Relaxed surfaces of Ti2P5O16 (P2/c)

Miller indices refer to the conventional cell with roughly a = 5.1 Å, b = 6.8 Å, c = 19.0 Å, beta = 90.3°. A slab's termination, or an adsorbate's site, needn't be the most stable one. Unless it was free, the lattice is the bulk crystal's, which may come from another functional.

A (111) slab (96 O, 30 P and 12 Ti atoms, net moment 6 μB), relaxed in r2SCAN with the first 62 atoms held:
138
Lattice="8.4913 0 0 3.1799 19.4848 0 0 0 29.007" pbc="T T F"
O 6.225 5.465 11.601
O 1.918 11.472 12.045
O 2.039 6.156 12.176
P 7.488 10.192 12.159
O 3.625 15.264 12.229
P 9.336 12.44 12.401
O 8.964 15.625 12.446
O 7.924 11.701 12.452
P 3.782 2.651 12.611
O 5.194 3.39 12.56
O 7.334 18.951 12.566
O 2.588 8.935 12.836
O 4.181 19.312 12.783
P 5.63 4.899 12.853
O 2.709 3.619 12.967
O 6.893 9.626 13.412
O 4.499 5.659 13.463
O 9.489 13.208 13.668
P 3.764 15.523 13.713
O 3.96 1.653 13.841
P 4.04 0.06 13.931
O 6.784 4.626 13.882
Ti 2.532 5.426 13.886
O 4.515 16.787 14.062
O 7.106 14.63 14.225
O 7.52 6.988 14.321
P 2.223 8.655 14.279
O 4.637 14.285 14.259
O 9.167 5.051 14.371
Ti 9.045 15.057 14.389
O 10.938 15.399 14.449
O 9.335 9.162 14.636
O 10.744 18.298 14.558
Ti 4.146 18.64 14.618
P 7.788 5.558 14.728
O 2.491 7.225 14.686
O 8.554 19.412 14.748
O 6.084 19.067 14.782
O 8.676 16.91 14.945
Ti 7.479 8.787 15.121
O 3.227 9.587 15.125
P 5.97 14.153 15.076
O 6.05 12.559 15.166
O 0.522 1.005 15.339
P 9.427 18.174 15.294
O 5.512 8.554 15.544
O 3.118 4.586 15.595
O 7.302 10.593 16.04
O 7.423 5.278 16.171
P 4.381 9.313 16.154
O 9.009 14.385 16.224
O 4.817 10.823 16.447
P 6.228 11.561 16.396
O 5.857 14.746 16.441
P 0.675 1.773 16.606
O 2.087 2.511 16.555
O 4.227 18.072 16.561
P 2.523 4.021 16.848
O 7.972 8.056 16.831
O 9.565 18.433 16.778
O 8.093 2.741 16.962
O 3.786 8.748 17.406
O 6.428 2.991 7.204
O 9.238 6.534 7.62
O 7.003 16.086 8.047
O 7.638 0.367 8.537
P 6.748 3.619 8.463
O 8.169 4.363 8.521
O 5.656 10.046 8.721
P 8.656 5.863 8.76
O 5.739 4.675 9.014
O 7.455 6.558 9.469
P 6.772 16.301 9.459
P 7.088 0.995 9.72
O 6.915 2.592 9.709
O 1.24 5.559 9.939
Ti 5.671 6.267 9.99
O 5.315 16.004 9.972
P 5.315 9.626 10.066
O 7.195 17.642 10.088
O 10.158 15.503 10.208
O 5.731 0.48 10.264
O 3.724 5.975 10.295
O 2.082 7.892 10.335
O 5.456 8.101 10.38
O 7.628 15.19 10.361
O 1.997 0.006 10.502
Ti 3.542 16.105 10.497
O 3.902 10.041 10.589
P 2.32 6.433 10.697
Ti 7.143 19.444 10.691
O 3.245 17.929 10.885
O 8.113 0.885 11.001
P 8.998 15.04 11.063
Ti 2.172 9.635 11.168
O 6.302 10.372 11.16
O 9.136 13.443 11.177
P 3.897 19.253 11.286
O 3.644 1.88 11.354
O 8.654 9.499 11.509
O 1.357 4.714 17.498
O 6.367 12.333 17.653
P 9.293 14.444 17.721
O 0.874 0.77 17.829
O 3.709 3.841 17.847
Ti 7.839 4.577 17.839
P 4.192 18.658 17.944
O 10.39 13.327 18.006
O 9.945 15.768 18.122
P 7.69 7.78 18.31
Ti 6.048 14.253 18.316
O 6.109 4.172 18.418
O 8.014 14.207 18.504
Ti 9.649 17.593 18.51
O 4.555 6.111 18.627
O 5.562 18.507 18.646
O 7.929 6.321 18.672
O 6.287 8.238 18.712
O 4.28 13.732 18.743
O 3.033 18.194 18.799
P 4.696 4.586 18.941
O 5.996 16.055 18.919
Ti 4.34 7.945 19.017
O 7.876 17.693 19.035
O 8.771 8.653 19.068
O 3.096 11.62 19.298
P 2.923 13.217 19.287
O 2.556 7.655 19.538
P 6.419 17.396 19.547
O 4.272 9.537 19.993
P 9.846 8.35 20.247
O 4.355 4.166 20.286
O 1.842 9.85 20.486
P 3.263 10.593 20.544
O 2.373 13.845 20.47
O 6.187 17.612 20.96
O 9.264 7.679 21.387
O 3.583 11.222 21.803

A (001) slab (32 O, 10 P and 4 Ti atoms, net moment 2 μB), relaxed in r2SCAN with the first 25 atoms held:
46
Lattice="5.1365 0 0 0 6.7616 0 0 0 34.0414" pbc="T T F"
O 4.929 0.233 12.825
P 1.183 0.831 12.861
O 0.195 4.21 13.034
Ti 3.773 5.497 13.171
O 2.209 6.64 13.433
O 2.654 3.911 13.624
P 1.224 3.572 13.907
O 1.075 2.01 13.953
O 4.285 5.664 15.133
O 0.929 3.896 15.444
P 5.046 4.894 16.155
O 4.027 3.896 16.865
O 0.671 5.664 17.176
O 3.881 2.01 18.356
P 3.732 3.572 18.402
O 2.302 3.911 18.685
O 2.747 6.64 18.876
Ti 1.183 5.497 19.138
O 4.761 4.21 19.275
P 3.773 0.831 19.448
O 0.027 0.233 19.484
O 3.374 1.471 20.757
O 1.522 5.29 21.067
O 4.869 6.528 22.34
P 1.123 5.931 22.376
O 3.992 2.821 7.15
P 3.844 3.09 8.567
O 3.903 4.677 8.875
O 2.49 2.654 9.216
O 2.633 6.752 9.382
O 4.975 2.497 9.476
Ti 1.278 1.343 9.72
O 5.129 6.621 9.797
P 3.793 5.886 9.86
O 3.511 5.352 11.269
O 1.598 1.503 11.561
O 0.076 2.571 22.526
Ti 3.707 1.29 22.715
O 2.162 0.132 22.922
O 2.553 2.853 22.972
P 1.147 3.175 23.399
O 1.018 4.747 23.457
O 4.145 1.2 24.538
O 0.951 2.777 24.897
P 5.024 1.764 25.694
O 0.619 0.825 26.546

A (011) slab (64 O, 20 P and 8 Ti atoms), relaxed in r2SCAN with the first 32 atoms held:
92
Lattice="5.1365 0 0 0.1203 20.1954 0 0 0 27.2189" pbc="T T F"
O 1.643 3.889 11.367
O 4.941 15.89 11.371
O 2.482 16.546 11.456
O 1.135 1.446 11.663
P 3.913 16.927 11.681
O 2.867 6.405 11.904
O 1.195 11.758 12.265
P 1.243 2.87 12.408
O 0.147 5.951 12.443
O 4.99 3.104 12.959
P 3.893 6.185 12.994
O 4.061 17.493 13.137
O 2.269 2.65 13.498
O 4.001 7.609 13.739
P 1.344 12.324 13.721
O 2.774 12.705 13.947
O 3.494 5.166 14.035
O 0.315 13.361 14.031
O 3.554 15.411 14.449
Ti 3.833 3.28 14.487
O 1.05 10.984 14.541
P 3.953 16.859 14.613
O 4.346 1.375 14.986
O 4.147 9.645 15.017
P 3.853 8.089 15.226
O 0.207 17.024 15.189
Ti 3.893 13.662 15.289
O 2.928 17.717 15.32
O 2.422 7.935 15.641
O 0.255 3.839 15.653
P 5.167 10.649 15.72
O 0.851 19.645 15.67
O 3.344 1.211 6.921
P 1.266 10.006 6.999
O 3.989 4.733 7.565
O 2.637 10.495 7.62
O 0.208 11.004 7.656
O 1.029 8.631 8.016
O 3.518 13.081 8.162
Ti 3.994 0.937 8.35
P 3.917 14.527 8.272
O 4.223 7.138 8.467
O 4.601 19.252 8.542
P 3.9 5.557 8.761
Ti 3.896 11.177 8.782
O 0.19 14.758 8.857
O 2.9 15.409 9.038
P 5.155 8.227 9.116
O 0.523 1.615 9.179
O 0.933 17.338 9.337
O 2.486 5.629 9.398
O 4.311 9.415 9.535
P 0.155 18.546 9.683
O 2.847 1.021 9.898
O 4.91 5.198 9.885
P 1.378 0.947 10.212
O 2.448 11.514 10.155
O 5.095 12.083 10.157
Ti 1.363 15.472 10.166
O 0.769 7.605 10.285
O 1.126 19.607 10.389
Ti 1.285 5.81 10.803
P 1.313 12.276 10.758
O 4.216 18.252 10.804
O 1.643 13.797 10.901
P 5.042 0.595 16.099
O 2.676 3.386 16.146
O 4.866 7.486 16.142
O 4.403 11.832 16.14
O 2.378 13.817 16.304
O 5.096 14.394 16.448
P 1.241 3.183 16.577
Ti 1.364 17.752 16.62
O 0.805 9.838 16.745
O 0.933 1.679 16.793
O 4.014 0.292 17.2
Ti 1.33 7.981 17.239
O 1.671 16.03 17.205
O 1.418 6.087 17.341
P 1.314 14.508 17.259
O 4.977 18.143 17.654
O 2.535 18.672 17.775
O 0.959 3.777 18.034
P 3.934 19.134 18.22
O 2.951 7.897 18.327
P 0.939 5.28 18.56
O 4.461 5.718 18.626
O 1.257 13.893 18.576
O 0.245 8.05 18.824
P 4.105 7.227 19.069
O 4.091 19.596 19.585
O 1.6 5.461 19.838

A (010) slab (64 O, 20 P and 8 Ti atoms, net moment 4 μB), relaxed in r2SCAN:
92
Lattice="5.1365 0 0 0.1203 19.0298 0 0 0 30.9652" pbc="T T F"
O 4.023 2.214 7.31
O 1.174 7.301 7.31
P 3.924 2.429 8.735
P 1.273 7.086 8.735
O 4.178 4.001 9.146
O 1.018 5.514 9.146
O 2.527 2.19 9.379
O 2.67 7.325 9.379
O 4.951 1.68 9.643
O 0.246 7.835 9.643
P 0.03 4.757 10.083
Ti 1.309 1.885 10.716
Ti 3.888 7.63 10.716
O 3.47 9.598 10.723
O 1.847 18.947 10.723
O 0.82 3.769 10.917
O 4.377 5.746 10.917
P 3.901 10.954 11.215
P 1.416 17.591 11.215
O 0.188 10.976 11.81
O 5.128 17.569 11.81
O 2.829 2.073 12.062
O 2.368 7.442 12.062
O 2.9 11.586 12.214
O 2.417 16.959 12.214
O 0.169 1.466 12.347
O 5.027 8.049 12.347
P 3.916 1.484 12.9
P 1.281 8.031 12.9
O 0.853 13.243 13.192
O 4.464 15.302 13.192
Ti 1.347 11.265 13.279
Ti 3.97 17.28 13.279
O 3.532 0.099 13.479
O 1.665 9.416 13.479
P 0.09 14.272 13.958
O 4.018 2.469 14.186
O 1.179 7.046 14.186
O 4.951 11.16 14.555
O 0.366 17.384 14.555
O 2.484 11.711 14.878
O 4.209 13.546 14.942
O 1.108 14.999 14.942
O 2.833 16.834 14.878
P 3.91 11.999 15.239
P 1.407 16.546 15.239
P 3.85 2.484 15.727
P 1.347 7.031 15.727
O 4.149 4.031 16.023
O 1.048 5.484 16.023
O 2.424 2.196 16.087
O 2.773 7.319 16.087
O 4.891 1.645 16.41
O 0.306 7.87 16.41
O 4.078 11.984 16.779
O 1.239 16.561 16.779
P 0.03 4.757 17.007
O 3.592 9.614 17.486
O 1.725 18.931 17.486
Ti 1.287 1.75 17.686
Ti 3.909 7.765 17.686
O 0.793 3.728 17.773
O 4.404 5.787 17.773
P 3.976 10.998 18.065
P 1.341 17.546 18.065
O 0.23 10.981 18.618
O 5.087 17.564 18.618
O 2.839 2.071 18.751
O 2.357 7.444 18.751
O 2.889 11.588 18.903
O 2.428 16.956 18.903
O 0.128 1.461 19.155
O 5.068 8.054 19.155
P 3.84 1.439 19.75
P 1.356 8.076 19.75
O 0.88 13.284 20.048
O 4.437 15.261 20.048
O 3.41 0.083 20.243
O 1.787 9.432 20.243
Ti 1.369 11.4 20.249
Ti 3.948 17.144 20.249
P 0.09 14.272 20.882
O 5.011 11.195 21.322
O 0.306 17.35 21.322
O 2.587 11.705 21.586
O 2.73 16.84 21.586
O 4.238 13.516 21.82
O 1.079 15.028 21.82
P 3.984 11.944 22.23
P 1.333 16.6 22.23
O 4.083 11.729 23.655
O 1.234 16.816 23.655

A (001) slab (32 O, 10 P and 4 Ti atoms, net moment 2 μB), relaxed in r2SCAN:
46
Lattice="5.1365 0 0 0 6.7616 0 0 0 33.4197" pbc="T T F"
O 1.502 5.184 7.178
P 1.138 5.776 8.453
O 4.878 6.456 8.56
O 0.034 2.392 8.82
O 2.142 6.746 9.127
Ti 3.73 1.026 9.152
O 2.543 2.657 9.216
P 1.142 3.065 9.565
O 0.992 4.613 9.626
O 4.229 1.015 11.02
O 0.95 2.737 11.143
P 5.086 1.832 11.955
O 4.113 2.877 12.654
O 0.716 1.064 12.97
P 3.796 3.184 14.194
O 3.945 4.744 14.158
O 2.364 2.837 14.456
O 2.819 0.12 14.665
Ti 1.245 1.253 14.934
O 4.82 2.539 15.068
P 3.834 5.926 15.249
O 0.092 6.516 15.293
O 3.423 5.289 16.556
O 1.593 1.472 16.864
O 4.924 0.246 18.127
P 1.182 0.836 18.171
O 0.197 4.223 18.352
Ti 3.772 5.508 18.486
O 2.197 6.642 18.755
O 2.652 3.925 18.963
P 1.22 3.577 19.226
O 1.072 2.017 19.261
O 4.3 5.698 20.449
O 0.903 3.884 20.766
P 5.066 4.929 21.465
O 4.067 4.024 22.276
O 0.787 5.746 22.4
O 4.025 2.149 23.794
P 3.874 3.696 23.854
O 2.473 4.105 24.204
O 2.875 0.016 24.293
Ti 1.286 5.736 24.268
O 4.983 4.37 24.599
O 0.138 0.305 24.859
P 3.878 0.985 24.967
O 3.515 1.578 26.242

A (011) slab (64 O, 20 P and 8 Ti atoms, net moment 3.3 μB), relaxed in r2SCAN with the first 38 atoms held:
92
Lattice="5.1365 0 0 0.1203 20.1954 0 0 0 29.0358" pbc="T T F"
O 2.329 13.798 11.899
Ti 1.364 17.852 11.93
P 1.284 3.23 11.993
O 5.05 14.49 12.03
O 0.99 1.674 12.202
O 0.791 9.944 12.233
P 1.304 14.656 12.605
O 4.087 0.335 12.678
Ti 1.304 8.04 12.732
O 1.703 16.104 12.77
O 1.643 6.153 13.184
O 4.941 18.154 13.188
O 2.482 18.809 13.272
O 1.135 3.71 13.48
P 3.913 19.19 13.498
O 2.867 8.669 13.721
O 1.195 14.022 14.082
P 1.243 5.134 14.225
O 0.147 8.215 14.26
O 4.99 5.368 14.776
P 3.893 8.449 14.811
O 4.061 19.757 14.954
O 2.269 4.914 15.314
P 1.344 14.588 15.538
O 4.001 9.873 15.556
O 2.774 14.969 15.763
O 0.315 15.624 15.848
O 3.494 7.43 15.852
Ti 3.833 5.543 16.304
O 3.554 17.675 16.265
O 1.05 13.248 16.358
P 3.953 19.122 16.43
O 4.346 3.639 16.803
O 4.147 11.909 16.834
P 3.853 10.353 17.043
O 0.207 19.288 17.006
Ti 3.893 15.926 17.106
O 2.928 19.98 17.137
O 2.718 6.201 7.443
O 1.142 11.961 7.611
O 4.523 4.711 8.627
P 3.37 5.802 8.669
P 1.297 12.324 9.003
O 4.077 7.158 9.367
O 2.701 12.796 9.456
O 0.265 13.319 9.606
O 2.6 5.129 9.844
Ti 3.887 3.631 10.034
O 1.097 10.985 9.983
O 3.512 15.388 9.988
P 3.934 16.841 10.068
O 4.309 9.451 10.336
O 4.391 1.498 10.41
P 3.916 7.952 10.679
Ti 3.89 13.562 10.663
O 0.202 17.027 10.679
O 2.916 17.72 10.844
O 0.291 3.933 11.138
P 0.068 10.586 11.068
O 0.809 19.651 11.118
O 2.485 7.928 11.166
O 4.309 11.732 11.444
P 5.078 0.705 11.474
O 2.715 3.292 11.586
O 4.919 7.448 11.7
O 0.218 6.135 17.336
O 2.422 10.291 17.45
O 0.828 1.851 17.592
P 5.195 12.877 17.561
O 2.652 5.655 17.869
O 4.846 9.65 17.898
O 4.448 14.127 17.918
P 5.069 2.997 17.968
O 2.341 16.058 18.192
Ti 1.247 0.021 18.373
P 1.221 5.631 18.357
O 5.055 16.751 18.357
O 0.746 12.085 18.626
O 0.827 4.132 18.7
Ti 1.249 9.952 19.002
P 1.323 16.938 18.968
O 1.745 18.39 19.047
O 4.039 2.598 19.053
O 2.537 8.454 19.192
O 4.872 0.264 19.43
O 2.436 0.787 19.579
O 1.06 6.425 19.669
P 3.839 1.259 20.033
P 1.766 7.781 20.367
O 0.613 8.872 20.409
O 3.995 1.622 21.425
O 2.418 7.382 21.592

A (21-2) slab (160 O, 50 P and 20 Ti atoms, net moment 2 μB), relaxed in r2SCAN with the first 74 atoms held:
230
Lattice="14.4658 0 0 -1.7812 19.5991 0 0 0 25.8077" pbc="T T F"
O 0.941 6.751 10.938
O 4.118 0.714 11.019
O 7.055 16.53 11.022
P 3.838 16.029 11.072
P 0.606 0.48 11.246
O 11.669 1.288 11.156
P 11.604 6.197 11.203
P 12.752 13.679 11.217
O 0.209 17.117 11.183
O 7.896 7.277 11.344
O -0.771 8.582 11.368
O -0.724 12.582 11.397
Ti -0.698 10.548 11.451
O 2.325 15.885 11.464
O 14.008 1.416 12.012
Ti 2.565 6.753 12.026
O 2.59 4.719 12.079
O 2.637 8.719 12.108
O 8.436 10.024 12.133
P 1.261 16.821 12.23
O 1.658 0.185 12.294
P 3.581 3.622 12.26
P 4.728 11.104 12.273
O 4.663 16.014 12.321
P 12.495 1.272 12.405
O 9.277 0.772 12.455
O 0.926 10.55 12.539
O 12.214 16.587 12.458
O 11.794 6.124 12.687
O 12.181 14.056 12.656
O 2.001 18.057 12.685
O 6.69 5.744 12.85
P 7.831 6.88 12.803
O 5.691 10.08 12.778
O 5.136 12.558 12.796
O 6.881 14.332 12.836
Ti 3.469 0.389 12.91
Ti 6.542 16.337 12.898
O 3.131 2.394 12.972
O 4.876 4.169 13.011
O 4.321 6.646 13.03
P 2.18 9.847 13.005
O 3.321 10.983 12.958
O 12.683 10.603 13.121
O 6.229 18.269 13.123
O 12.296 2.671 13.152
O 12.263 0.14 13.35
O 9.086 6.176 13.269
P 11.982 15.455 13.403
O 0.734 15.955 13.353
O 5.348 0.713 13.487
P 5.283 5.623 13.534
P 6.431 13.105 13.548
O 8.353 16.542 13.514
P 6.969 19.505 13.578
O 1.575 6.703 13.675
O 7.374 8.008 13.699
O 7.421 12.007 13.728
Ti 7.447 9.974 13.782
O 10.469 15.311 13.795
O 7.687 0.841 14.344
O 10.735 4.145 14.41
Ti 10.71 6.178 14.357
O 10.782 8.145 14.439
O 2.115 9.449 14.464
P 11.725 3.048 14.591
P 12.873 10.53 14.604
P 9.406 16.247 14.561
O 8.022 19.209 14.625
P 6.174 0.698 14.736
O 12.808 15.439 14.652
O 2.956 0.197 14.786
O 5.893 16.012 14.789
O 9.07 9.976 14.87
O 9.66 2.263 6.445
P 2.015 5.01 6.927
O 4.121 17.362 6.877
O 1.078 6.395 6.951
O 0.721 9.838 7.447
P 3.089 12.159 7.485
O 1.284 3.888 7.717
O 10.626 15.676 7.684
Ti 0.882 8.029 7.756
O 14.426 0.303 7.855
P 9.431 2.295 7.868
O 6.245 9.627 7.864
P 12.291 18.432 7.869
O -0.569 12.004 7.973
O 4.229 11.232 8.065
O 7.826 2.172 8.241
O 3.13 5.582 8.201
O 9.874 6.964 8.163
O 4.81 7.435 8.213
O 3.496 13.644 8.182
Ti 4.847 17.461 8.3
O 10.756 18.168 8.321
P 0.474 11.097 8.422
O 10.835 11.65 8.442
O 5.281 15.438 8.407
O 4.699 19.544 8.379
Ti 0.556 2.191 8.489
O 9.935 3.688 8.526
O 1.918 11.758 8.572
O 7.178 7.418 8.743
O 2.455 7.987 8.653
P 6.053 8.381 8.745
O 10.062 1.226 8.79
O 3.449 1.876 8.798
P 10.36 16.61 8.755
O -1.305 17.513 8.759
O 6.752 17.77 8.805
P 3.525 6.885 8.904
O 13.595 2.725 8.958
O -0.355 7.752 9.044
P 4.74 14.169 8.979
P 7.025 1.115 9.121
Ti 5.655 10.954 9.223
O 5.716 13.046 9.213
O 8.848 16.619 9.217
Ti 9.032 7.289 9.506
O 5.843 2.007 9.674
O 9.063 9.304 9.768
O 0.301 10.483 9.848
P 11.094 11.673 9.861
P 7.685 17.432 9.924
P 4.276 1.846 10.002
P 9.778 4.184 10.034
O 5.523 9.061 10.01
O 1.156 1.33 10.136
O 8.775 5.267 10.078
O 7.372 11.15 10.137
O 11.1 16.478 10.104
O 3.981 17.167 10.112
O 7.906 0.75 10.3
O 3.678 6.678 10.389
O 11.509 13.165 10.424
O 4.075 14.61 10.398
P -0.359 7.402 10.543
O 12.124 10.728 10.502
Ti 9.804 0.971 10.632
O 11.184 4.767 10.568
O 13.064 6.235 10.602
O -1.198 14.953 10.589
Ti 12.862 16.88 10.583
O 8.334 18.661 10.553
O 10.73 7.285 10.724
P 8.618 10.421 10.65
O 9.524 2.926 10.837
O 4.127 3.231 10.835
O 4.525 11.218 10.797
O 9.771 11.515 10.766
O 12.534 18.825 10.876
O 10.162 17.501 14.932
O 0.24 5.212 15.042
O 5.487 5.509 15.01
O 5.884 13.496 14.973
O 0.488 13.801 14.97
O -0.718 9.442 15.084
O 11.21 1.774 15.218
P 1.394 6.305 15.157
O 11.413 10.492 15.206
O 13.294 11.96 15.24
Ti 0.208 15.755 15.176
Ti 9.834 19.446 15.225
O 12.353 5.999 15.306
P 10.37 9.324 15.265
O -0.104 17.665 15.254
O 5.937 2.117 15.41
O 12.968 3.562 15.383
O 6.333 10.049 15.419
O 2.106 15.977 15.508
O 13.377 0.249 15.704
O 2.639 5.577 15.671
O 1.236 11.459 15.73
O 8.855 15.397 15.672
O 4.249 19.159 15.695
O 4.488 7.666 15.798
P 0.233 12.542 15.774
P 5.736 14.881 15.806
P 13.383 5.053 15.947
P 0.545 18.894 15.884
O 9.71 6.244 15.959
O 0.948 7.423 16.04
O 4.168 14.72 16.133
Ti 0.979 9.438 16.302
O 1.163 0.107 16.59
O 4.296 3.681 16.594
Ti 4.356 5.773 16.585
P 2.986 15.612 16.687
P 5.272 2.558 16.828
O 10.367 8.975 16.764
P 6.486 9.842 16.904
O 10.881 14.004 16.852
O 6.563 14.851 17.009
O -0.051 15.5 17.018
O 1.478 18.555 17.003
O 9.534 18.814 17.049
P 14.117 0.117 17.053
P 3.958 8.346 17.063
O 2.833 9.309 17.065
O 8.094 4.968 17.236
O 7.557 8.74 17.155
O 0.077 13.038 17.282
Ti 9.454 14.537 17.32
O 4.731 1.289 17.4
O 13.642 5.076 17.366
P 9.537 5.63 17.386
O 3.531 16.782 17.428
O 11.939 18.159 17.488
Ti 3.383 18.865 17.508
O 6.515 3.083 17.626
O 5.201 9.292 17.595
O 0.138 9.763 17.645
O 6.881 11.145 17.606
O 2.185 14.555 17.566
O 5.783 5.494 17.742
O 10.581 4.724 17.835
O 3.766 7.1 17.943
P 0.581 14.432 17.94
P 10.404 17.895 17.94
O 10.05 16.425 17.954
O 13.852 1.053 18.123
Ti 9.13 8.698 18.052
O 8.726 12.839 18.091
P 6.923 4.568 18.323
O 9.29 6.889 18.361
O 8.933 10.332 18.857
P 7.996 11.717 18.881
O 4.108 18.964 18.931
O 0.351 14.464 19.362

A (113) slab (128 O, 40 P and 16 Ti atoms), relaxed in r2SCAN with the first 68 atoms held:
184
Lattice="8.4913 0 0 0.9029 22.6949 0 0 0 27.9553" pbc="T T F"
O 1.918 7.384 11.499
Ti 3.661 12.144 11.525
O 7.289 16.691 11.52
O 5.554 12.442 11.701
P 0.586 11.055 11.85
O 7.622 13.878 11.828
P 7.788 0.904 11.928
O 7.924 7.456 11.96
O 7.52 2.386 12.05
O 6.893 5.176 12.128
P 0.844 8.165 12.173
P 1.578 19.395 12.353
O 4.021 22.385 12.398
O 2.491 2.479 12.476
P 2.223 3.961 12.598
O 2.99 20.104 12.565
O 3.292 13.682 12.698
P 1.836 16.505 12.676
O 5.36 15.118 12.824
O 3.625 10.869 13.006
Ti 7.253 15.416 13.001
O 8.996 20.176 13.027
O 0.844 4.31 13.111
O 7.423 0.134 13.18
O 1.756 18.028 13.153
O 0.473 11.13 13.336
O 0.7 15.759 13.304
Ti 7.479 3.788 13.432
O 3.17 16.093 13.394
P 3.426 21.414 13.371
P 4.043 14.742 13.469
O 0.997 8.438 13.628
O 5.512 3.421 13.746
O 3.227 4.535 13.718
O 4.58 20.796 14.237
O 2.295 21.91 14.209
O 6.809 16.894 14.327
P 3.764 10.589 14.486
Ti 8.819 21.543 14.523
P 4.381 3.917 14.585
O 4.637 9.238 14.561
O 7.334 14.201 14.619
O 7.106 9.573 14.651
O 7.972 2.502 14.776
O 6.05 7.303 14.803
O 6.963 21.022 14.845
O 7.302 5.156 14.928
O 4.181 14.463 14.949
Ti 0.554 9.915 14.955
O 2.447 10.214 15.131
P 5.97 8.826 15.279
O 4.515 11.649 15.257
O 4.817 5.227 15.39
P 5.584 21.37 15.358
O 4.413 0.157 15.48
O 3.786 2.947 15.558
P 6.228 5.936 15.603
P 6.962 17.167 15.782
O 0.913 20.156 15.827
O 7.875 0.251 15.905
P 7.607 1.733 16.027
O 8.374 17.876 15.995
O 8.676 11.454 16.128
P 7.22 14.276 16.106
O 2.253 12.889 16.254
O 0.518 8.64 16.436
Ti 4.146 13.188 16.43
O 5.889 17.947 16.457
O 5.908 3.187 6.262
P 1.277 15.159 7.179
O 4.429 21.644 7.392
O 0.927 2.751 7.572
P 3.43 7.91 7.649
O 8.168 14.64 7.656
O 3.515 2.839 7.789
Ti 5.38 3.18 7.764
O 4.761 14.076 7.832
O 5.368 18.417 7.779
O 2.207 13.751 7.927
O 3.718 11.818 8.034
O 1.705 19.1 8.104
O 1.642 16.221 8.172
O 4.957 7.359 8.259
O 3.492 9.439 8.272
P 2.103 3.076 8.361
Ti 6.561 14.517 8.388
P 3.564 13.333 8.467
O 5.703 4.96 8.614
O 5.841 10.465 8.588
O 2.159 4.635 8.737
O 2.4 7.314 8.667
P 4.408 10.578 8.814
P 4.565 21.6 8.826
O 6.118 1.727 8.875
P 4.795 18.654 9.093
Ti 1.686 17.964 9.232
P 5.241 6.22 9.276
O 6.044 22.127 9.332
O 6.298 15.962 9.397
O 8.174 17.632 9.351
O 4.555 20.176 9.535
O 6.775 13.137 9.607
O 3.608 17.879 9.612
O 3.608 22.42 9.716
O 2.106 2.375 9.786
P 5.585 0.801 9.928
Ti 2.16 5.941 9.948
O 3.639 13.371 9.994
P 6.994 17.195 10.109
O 4.099 6.101 10.232
O 6.445 6.779 10.18
O 8.672 5.684 10.317
O 3.969 10.774 10.293
O 5.914 18.295 10.273
O 6.801 0.333 10.826
O 4.499 1.395 10.796
O 1.379 19.16 10.914
Ti 2.543 1.093 10.987
P 7.518 6.145 11.141
O 7.733 11.461 11.145
P 6.877 12.794 11.087
O 1.911 16.394 11.215
O 1.697 11.862 11.266
O 2.513 4.715 11.355
O 0.669 9.547 11.385
O 0.69 0.586 11.467
O 6.214 2.051 16.489
O 7.138 15.784 16.571
O 5.294 20.617 16.6
O 5.896 8.938 16.741
O 6.109 13.469 16.69
O 8.565 13.87 16.811
P 8.78 19.186 16.814
P 0.93 12.538 16.868
Ti 4.361 1.544 16.968
O 6.427 6.172 17.041
O 0.103 2.304 17.129
O 2.405 1.242 17.16
O 7.626 19.647 17.639
O 1.893 7.037 17.682
O 3.838 14.557 17.663
O 3.708 19.23 17.723
P 0.813 8.137 17.847
O 1.362 18.553 17.775
P 1.319 1.836 18.027
O 4.167 11.961 17.962
Ti 5.647 19.391 18.007
O 4.798 0.262 18.17
O 4.199 2.911 18.239
O 4.198 7.452 18.343
O 1.031 12.195 18.349
O 3.251 5.155 18.421
O 1.763 3.204 18.623
O 8.124 7.7 18.605
O 1.509 9.37 18.559
Ti 6.12 7.367 18.724
P 2.565 19.112 18.679
P 3.012 6.677 18.862
O 0.786 0.909 19.081
P 3.242 3.732 19.129
P 3.398 14.754 19.142
O 5.648 20.697 19.218
O 5.407 18.018 19.288
O 2.104 20.371 19.342
O 1.965 14.866 19.367
P 4.242 11.999 19.489
Ti 1.246 10.815 19.568
P 5.703 22.255 19.594
O 4.315 15.892 19.683
O 2.849 17.973 19.696
O 6.164 9.111 19.783
O 6.101 6.232 19.852
O 4.088 13.514 19.922
O 5.6 11.58 20.029
O 3.045 11.256 20.123
O 2.439 6.915 20.176
Ti 2.427 22.151 20.192
O 4.291 22.493 20.166
O 8.13 10.691 20.3
P 4.376 17.422 20.306
O 6.88 22.581 20.384
O 3.378 3.687 20.563
P 6.53 10.173 20.777
O 1.898 22.144 21.694
